Relaxed surfaces of Cu2ZnSiTe2S2 (C2)

Miller indices refer to the conventional cell with roughly a = 12.5 Å, b = 5.6 Å, c = 5.6 Å, beta = 115.7°. A slab's termination, or an adsorbate's site, needn't be the most stable one. Unless it was free, the lattice is the bulk crystal's, which may come from another functional.

A (100) slab with CO added as an adsorbate (1 C, 8 Cu, 1 O, 8 S, 4 Si, 8 Te and 4 Zn atoms), relaxed in r2SCAN with the first 18 atoms held:
34
Lattice="5.6018 5.5749 0 -5.6018 5.5749 0 0 0 25.4599" pbc="T T F"
Te -1.418 1.622 7.025
Cu 0.117 5.366 6.969
Te -1.418 7.197 7.025
Cu 0.117 10.941 6.969
S 1.538 3.872 7.419
S 1.538 9.447 7.419
Zn -2.921 5.628 8.628
Zn 2.681 5.628 8.628
Si 0.166 2.797 8.685
Si 0.166 8.372 8.685
S 1.281 1.46 10.007
S 1.281 7.035 10.007
Te -1.339 4.162 10.188
Te -1.339 9.737 10.188
Cu -2.877 8.107 11.429
Cu 2.725 8.107 11.429
Cu -0.076 0.387 11.531
Cu -0.076 5.961 11.531
Te -4.163 4.32 12.755
Te 1.473 4.357 12.8
S 4.098 7.046 12.937
S -1.524 7.006 12.971
Zn -0.134 2.872 14.308
Si -2.643 5.645 14.266
Si 2.984 5.748 14.283
Zn -0.13 8.447 14.328
S -1.385 4.467 15.533
S 4.333 4.632 15.548
Te -4.216 6.861 15.911
Te 1.441 6.968 15.918
Cu 2.921 3.117 15.963
Cu -3.022 3.494 16.73
C -3.53 4.113 18.363
O -3.872 4.439 19.395

A (100) slab with CO added as an adsorbate (1 C, 8 Cu, 1 O, 8 S, 4 Si, 8 Te and 4 Zn atoms), relaxed in HSE06+D4 with the first 18 atoms held:
34
Lattice="5.6018 5.5749 0 -5.6018 5.5749 0 0 0 25.4599" pbc="T T F"
Te -1.418 1.622 7.025
Cu 0.117 5.366 6.969
Te -1.418 7.197 7.025
Cu 0.117 10.941 6.969
S 1.538 3.872 7.419
S 1.538 9.447 7.419
Zn -2.921 5.628 8.628
Zn 2.681 5.628 8.628
Si 0.166 2.797 8.685
Si 0.166 8.372 8.685
S 1.281 1.46 10.007
S 1.281 7.035 10.007
Te -1.339 4.162 10.188
Te -1.339 9.737 10.188
Cu -2.877 8.107 11.429
Cu 2.725 8.107 11.429
Cu -0.076 0.387 11.531
Cu -0.076 5.961 11.531
Te -4.137 4.338 12.726
Te 1.492 4.366 12.768
S 4.095 7.049 12.934
S -1.527 7.015 12.965
Si -2.637 5.655 14.226
Si 2.988 5.742 14.238
Zn -0.123 2.883 14.261
Zn -0.11 8.453 14.268
S -1.375 4.483 15.475
S 4.341 4.636 15.48
Te -4.214 6.846 15.839
Te 1.429 6.923 15.841
Cu 2.901 3.134 15.938
Cu -3.044 3.474 16.604
C -3.708 4.15 18.207
O -4.142 4.465 19.197

A (11-2) slab (10 Cu, 10 S, 5 Si, 10 Te and 5 Zn atoms), relaxed in r2SCAN+rVV10 with the first 14 atoms held:
40
Lattice="6.7752 0 0 -0.0191 10.4667 0 0 0 26.1476" pbc="T T F"
S 3.387 6.042 11.349
Si 5.457 6.608 11.712
Te 4.486 2.188 12.001
Cu 0.029 3.142 12.501
Te 5.379 8.991 12.534
Zn 1.063 9.904 12.769
S 6.583 5.34 13.075
Cu 2 5.974 13.161
S 1.092 1.581 13.784
Si 3.162 2.147 14.147
Te 2.172 8.193 14.436
Cu 4.49 9.148 14.936
Te 3.084 4.53 14.97
Zn 5.543 5.443 15.205
Te 2.387 0.273 7.159
Te 2.998 7.991 7.409
S 4.122 3.837 7.993
Cu 4.27 1.654 8.14
Zn 5.131 8.392 8.721
S 5.751 0.135 8.87
Cu 6.03 4.238 8.903
Si 1.069 0.563 9.335
Te -0.006 6.603 9.552
Cu 2.471 7.612 9.92
Te 1.005 2.962 10.095
Zn 3.511 3.911 10.169
S 2.121 9.759 10.706
Cu 4.332 10.434 10.697
S 4.302 0.89 15.519
Cu 6.598 1.432 15.726
S 5.552 7.596 16.25
Si 0.896 8.137 16.637
Te 6.595 3.735 16.883
Zn 2.914 1.276 17.328
Cu 2.184 4.706 17.408
Cu 4.045 6.684 17.698
Te 0.685 10.441 17.672
S 1.865 6.908 18.071
Si 4.633 4.583 18.341
S 3.188 3.064 18.762

A (100) slab (6 Cu, 6 S, 3 Si, 6 Te and 3 Zn atoms), relaxed in r2SCAN+rVV10:
24
Lattice="5.5766 0 0 0 5.5499 0 0 0 30.9874" pbc="T T F"
Cu 0.131 5.36 8.218
Te 4.168 1.632 8.255
S 1.553 3.862 8.645
Zn 2.694 0.054 9.86
Si 0.18 2.793 9.914
S 1.306 1.461 11.224
Te 4.255 4.142 11.43
Cu 5.548 0.391 12.723
Cu 2.718 2.519 12.68
Te 1.457 4.322 14.009
S 4.105 1.421 14.15
Si 2.976 0.131 15.494
Zn 5.382 2.906 15.494
S 4.105 4.39 16.838
Te 1.457 1.489 16.978
Cu 2.718 3.292 18.307
Cu 5.548 5.421 18.265
Te 4.255 1.669 19.557
S 1.306 4.35 19.764
Zn 2.694 0.208 21.128
Si 0.18 3.019 21.074
S 1.553 1.949 22.342
Te 4.168 4.179 22.732
Cu 0.131 0.451 22.769

A (22-1) slab (10 Cu, 10 S, 5 Si, 10 Te and 5 Zn atoms), relaxed in r2SCAN+rVV10 with the first 14 atoms held:
40
Lattice="6.7752 0 0 -0.1481 10.5065 0 0 0 25.826" pbc="T T F"
Te 5.398 2.964 10.916
Cu 6.48 7.24 11.039
S 4.288 6.725 11.418
Si 5.476 0.679 11.982
S 3.406 0.02 12.115
Cu 4.509 4.746 12.534
Te 2.191 3.712 12.838
Zn 3.248 8.28 12.877
Te 0.789 7.461 13.342
Cu 2.019 1.23 13.465
S 6.602 0.716 13.844
Si 0.867 5.176 14.408
S 5.572 4.517 14.541
Cu -0.1 9.243 14.96
S 5.712 1.479 7.143
Si 0.474 2.852 7.744
Te 4.287 5.272 7.703
Cu -0.055 4.978 8.188
Te 2.938 8.89 8.251
Cu 4.376 2.819 8.52
Zn 5.051 10.288 8.558
S 2.133 2.141 8.995
Si 3.24 6.675 9.491
S 1.145 6.037 9.753
Cu 2.439 0.135 10.025
Zn 1.152 3.757 10.468
Te -0.104 9.725 10.45
Te 4.337 8.187 15.267
Zn 5.666 2.282 15.471
Te 3.126 1.406 15.766
Cu 4.455 5.79 16.096
S 2.072 5.206 16.207
Cu 1.636 3.089 16.808
Si 3.101 9.658 16.934
S 0.992 8.941 16.98
Zn 0.58 6.656 17.285
Cu 5.954 9.701 17.85
Te 6.349 2.663 18.037
Te 5.445 5.352 18.396
S 4.023 9.626 18.782

A (210) slab (12 Cu, 12 S, 6 Si, 12 Te and 6 Zn atoms), relaxed in r2SCAN+rVV10 with the first 16 atoms held:
48
Lattice="5.5499 0 0 0.2614 15.7779 0 0 0 24.3802" pbc="T T F"
S 4.058 3.96 11.114
Zn 5.55 5.804 11.074
Cu 5.165 1.964 11.17
Te 4.13 8.02 11.178
Cu 0.385 9.844 11.179
S 4.397 15.705 11.202
Te 4.325 11.825 11.318
Si 5.681 13.952 11.334
Zn 2.906 15.664 13.047
Cu 2.521 11.824 13.142
S 1.414 13.82 13.086
Te 1.224 2.102 13.15
Cu 3.029 3.926 13.151
S 1.491 9.787 13.174
Te 1.42 5.907 13.29
Si 2.775 8.034 13.306
Te 4.308 7.98 7.025
S 4.214 15.688 6.955
Te 3.953 4.038 7.131
S 4.34 11.749 7.308
Zn 5.008 1.703 7.695
Cu 5.02 13.823 7.732
Cu 5.424 5.914 7.895
Si 5.291 10.002 7.938
Cu 2.675 7.899 9.075
S 1.475 9.863 9.149
Cu 3.503 15.775 9.081
Zn 2.852 11.833 9.161
Te 1.509 14.023 9.217
Si 2.755 4.091 9.336
S 1.551 5.914 9.3
Te 1.465 1.925 9.356
S 4.055 7.814 15.038
S 4.197 3.933 15.128
Zn 5.552 9.592 15.081
Te 4.194 11.968 15.117
Si 5.419 2.145 15.276
Cu 0.531 13.778 15.305
Te 4.363 15.752 15.266
Cu 5.467 5.883 15.396
Si 2.092 12.201 16.409
Zn 2.315 4.065 16.536
Cu 2.416 7.953 16.53
Cu 2.004 0.095 16.627
S 1.078 2.097 17.016
Te 1.266 10.028 17.345
S 1.498 13.948 17.385
Te 1.207 6.056 17.599

A (30-1) slab (12 Cu, 12 S, 6 Si, 12 Te and 6 Zn atoms), relaxed in r2SCAN+rVV10:
48
Lattice="5.5766 0 0 0 15.9256 0 0 0 24.4396" pbc="T T F"
Te 4.398 7.917 6.901
S 4.178 0.108 7.061
Te 4.251 3.946 7.275
S 4.118 12.035 7.471
Cu 5.212 10.131 7.742
Zn 5.057 14.149 7.791
Cu 5.201 1.73 8.113
Si 5.143 6.044 8.326
Cu 3.046 0.165 8.992
Te 1.674 9.799 9.104
S 1.542 5.934 9.187
Cu 3.24 7.577 9.185
Zn 2.633 3.748 9.306
Si 3.02 11.944 9.289
Te 1.561 13.984 9.397
S 1.358 1.834 9.532
Cu 5.54 6.112 10.808
Zn 5.508 9.984 11.088
S 4.201 11.956 11.132
S 4.233 7.971 11.248
Te 4.262 15.888 11.242
Si 0.229 1.943 11.377
Te 4.244 3.961 11.436
Cu 0.06 13.735 11.456
Te 1.456 5.982 13.004
Cu 2.848 12.133 12.984
Si 3.017 8 13.062
S 1.445 1.972 13.191
Te 1.474 9.98 13.197
S 1.413 13.912 13.308
Zn 2.72 15.884 13.351
Cu 2.752 3.83 13.632
S 4.146 8.109 14.908
Te 4.35 11.884 15.042
Zn 5.422 6.195 15.134
Si 0.232 13.924 15.15
Te 4.462 0.144 15.335
Cu 0.452 2.365 15.255
S 4.331 4.008 15.253
Cu 0.258 9.778 15.448
Si 2.355 3.899 16.114
Cu 2.413 8.212 16.327
Zn 2.269 11.719 16.649
Cu 2.424 15.737 16.697
S 1.33 13.833 16.969
Te 1.463 5.997 17.165
S 1.389 9.834 17.379
Te 1.61 2.025 17.539

A (110) slab (12 Cu, 12 S, 6 Si, 12 Te and 6 Zn atoms), relaxed in r2SCAN+rVV10 with the first 20 atoms held:
48
Lattice="6.7752 0 0 -2.4432 10.2196 0 0 0 29.2255" pbc="T T F"
S 2.339 0.628 11.573
S 4.505 5.738 11.573
Zn 5.545 3.677 12.118
Zn 0.936 8.787 12.118
Te 1.229 4.177 12.917
Te 3.395 9.287 12.917
Cu 2.118 1.84 13.494
Cu 4.284 6.95 13.494
Te 4.436 2.606 14.253
Te -0.174 7.715 14.253
Si 5.761 0.572 14.94
Si 1.151 5.682 14.94
S 1.055 1.089 15.37
S 3.221 6.199 15.37
Cu 4.608 4.492 15.983
Cu -0.001 9.602 15.983
S 0.025 4.765 16.561
S 2.191 9.875 16.561
Zn 1.065 2.704 17.107
Zn 3.231 7.814 17.107
Te 3.662 0.159 7.709
Te -1.054 5.571 7.773
Zn -0.224 8.182 7.82
Te 2.34 3.631 8.933
Cu 1.944 8.351 9.031
Cu -0.143 3.514 9.052
Te 4.405 8.79 9.257
Si 3.389 1.581 9.889
Si -1.178 6.688 10.006
S 5.504 2.112 10.355
S 0.939 7.09 10.524
Cu 2.343 5.284 10.884
Cu 0.126 0.435 11.017
Te 3.52 3.216 17.934
Te -1.083 8.232 17.86
Cu 4.308 0.813 18.553
Cu -0.184 5.899 18.564
Te -0.042 1.583 19.223
Te 2.131 6.792 19.239
Si 3.596 4.846 19.941
Si -1.287 9.609 19.968
S 0.799 10.171 20.417
Zn 2.537 2.084 20.51
Cu 0.438 3.713 20.511
S -1.191 5.247 20.482
Cu 2.596 8.851 20.611
S 2.45 4.039 21.586
S 4.522 9.027 21.665

A (201) slab (8 Cu, 8 S, 4 Si, 8 Te and 4 Zn atoms), relaxed in r2SCAN+rVV10 with the first 12 atoms held:
32
Lattice="5.5766 0 0 -2.7883 9.9137 0 0 0 26.1788" pbc="T T F"
S 4.147 4.331 11.012
Cu 2.775 2.599 11.588
Te 4.274 0.536 11.759
Zn -0.154 8.435 12.195
Te 1.486 6.421 12.63
Cu -0.013 4.358 12.801
S 1.358 2.626 13.378
Si 0.213 0.815 13.757
S -1.43 8.918 14.135
Cu 2.775 7.187 14.712
Te -1.303 5.123 14.883
Zn 2.635 3.109 15.318
S 4.339 3.093 7.283
S 1.302 9.427 7.683
Si 3.51 1.449 8.149
Te 1.661 5.806 8.46
Cu 0.285 7.891 8.94
Zn -0.021 3.923 9.098
Te 1.488 1.706 9.543
Cu 2.569 9.665 9.568
S -1.496 7.971 10.259
Si 2.962 6.117 10.586
Te 4.183 1.019 15.722
Cu -0.315 8.974 16.184
S 1.319 7.255 16.46
Si 0.22 5.423 16.879
S 1.317 3.564 17.188
Cu 0.421 1.55 17.308
Zn 3.191 7.695 17.797
Cu 2.933 4.354 18.306
Te -1.12 9.74 18.51
Te -0.921 5.806 19.095

A (312) slab (14 Cu, 14 S, 7 Si, 14 Te and 7 Zn atoms), relaxed in r2SCAN+rVV10 with the first 21 atoms held:
56
Lattice="10.2983 0 0 -2.8626 9.9953 0 0 0 25.7918" pbc="T T F"
Cu 3.217 0.916 11.026
S 1.65 9.032 11.037
Zn 9.628 2.283 11.214
Te 0.825 0.13 11.464
Cu 5.665 3.393 11.488
Te 7.245 1.438 11.951
Si 2.194 4.396 12.163
S 3.627 2.764 12.301
S 0.14 3.933 12.715
Cu -1.155 5.812 12.703
Zn 5.256 7.179 12.892
Te 6.751 5.026 13.142
Cu 1.293 8.289 13.165
Te 2.873 6.334 13.628
Si -2.179 9.292 13.841
S -0.746 7.66 13.979
Cu 7.633 0.713 14.381
S 6.066 8.828 14.392
Zn 3.746 2.08 14.57
Cu -0.217 3.189 14.843
Te 2.379 9.922 14.82
S 0.38 7.956 7.386
S 7.233 9.166 7.382
Te 6.527 0.012 8.03
Si -1.08 9.25 7.98
Cu 8.924 0.851 8.187
Te 2.663 1.578 8.429
Si 7.984 4.658 8.355
Zn 5.203 2.048 8.82
Cu 1.036 3.344 8.929
S 9.237 2.876 8.998
S 5.946 4.127 9.323
Zn 0.719 7.359 9.611
Cu 7.39 8.551 9.598
Te 2.306 5.281 9.769
Cu 4.747 5.883 9.875
Te -1.64 6.407 10.245
Si 3.73 9.454 10.466
S 5.267 7.895 10.623
Te 1.364 1.24 15.333
Si 6.592 4.286 15.547
S 8.005 2.594 15.616
S 4.484 3.85 15.947
Cu 2.975 5.663 16.114
Zn -0.631 6.69 16.207
Te 0.793 4.605 16.732
Cu 5.797 8.211 16.679
Te 7.254 6.052 17.165
Si 2.207 8.917 17.163
S 3.711 7.426 17.263
Cu -1.33 9.718 17.321
Zn 7.858 1.184 17.475
Cu 4.839 2.451 17.504
S 0.256 8.27 17.734
Te 6.79 9.741 18.491
Te 5.683 0.692 18.896

A (101) slab (12 Cu, 12 S, 6 Si, 12 Te and 6 Zn atoms), relaxed in r2SCAN+rVV10:
48
Lattice="5.5766 0 0 0 15.5569 0 0 0 24.6627" pbc="T T F"
Te 1.503 11.439 6.901
S 1.212 3.746 7.075
Te 1.527 -0.001 7.221
S 1.545 7.329 7.376
Cu 0.593 9.28 7.758
Cu 0.197 2.006 8.048
Si 0.705 5.513 8.04
Zn 0.287 13.354 8.004
Cu 2.405 3.724 9.026
Cu 2.458 11.869 9.24
Te 4.223 9.865 9.263
Si 2.899 15.537 9.3
S 3.983 1.884 9.364
Te 4.208 5.578 9.402
Zn 2.677 7.806 9.401
S 3.992 13.642 9.395
Cu 5.499 13.332 11.099
S 1.237 7.806 11.298
Si 0.139 9.697 11.287
S 1.319 11.512 11.253
Te 1.402 15.409 11.349
Zn 5.302 1.884 11.36
Te 1.384 3.964 11.37
Cu 5.442 6.01 11.637
Cu 2.653 7.478 13.026
Te 4.172 9.524 13.293
Zn 2.514 11.604 13.303
Te 4.19 13.635 13.313
S 4.107 1.976 13.41
Si 2.928 3.791 13.376
S 4.025 5.681 13.365
Cu 2.711 0.155 13.564
Zn 5.465 5.681 15.262
Te 1.42 7.91 15.261
S 1.195 11.604 15.299
S 1.204 15.402 15.267
Cu 5.247 1.618 15.423
Te 1.435 3.623 15.4
Si 0.111 13.507 15.363
Cu 5.193 9.763 15.637
Si 3.494 7.975 16.622
Cu 2.985 11.482 16.614
Zn 3.075 0.134 16.659
Cu 3.381 4.208 16.905
S 4.334 6.159 17.286
Te 4.315 13.488 17.442
S 4 9.742 17.588
Te 4.291 2.049 17.762

A (100) slab (8 Cu, 8 S, 4 Si, 8 Te and 4 Zn atoms), relaxed in r2SCAN+rVV10 with the first 10 atoms held:
32
Lattice="5.5766 0 0 0 5.5499 0 0 0 36.5674" pbc="T T F"
Si 3.001 0.131 15.494
Zn 5.423 2.906 15.494
S 4.147 4.397 16.826
Te 1.486 1.486 16.987
Cu 2.775 3.29 18.277
Cu 5.564 5.427 18.29
Te 4.274 1.681 19.58
S 1.358 4.32 19.741
Zn 2.635 0.261 21.074
Si 0.213 3.036 21.074
Cu 0.161 5.357 8.218
Te 4.197 1.628 8.255
S 1.582 3.858 8.646
Zn 2.721 0.051 9.861
Si 0.208 2.789 9.913
S 1.332 1.458 11.225
Te 4.284 4.14 11.43
Cu 5.569 0.391 12.726
Cu 2.745 2.518 12.678
Te 1.488 4.323 14.005
S 4.131 1.426 14.154
S 1.343 1.741 22.413
Te 4.276 4.394 22.563
Cu 2.781 2.776 23.841
Cu 5.534 0.649 23.889
Te 1.495 4.577 25.138
S 4.121 1.709 25.342
Si 2.996 0.378 26.654
Zn 5.51 3.116 26.706
S 4.37 4.859 27.922
Te 1.408 1.539 28.312
Cu 2.949 3.36 28.349
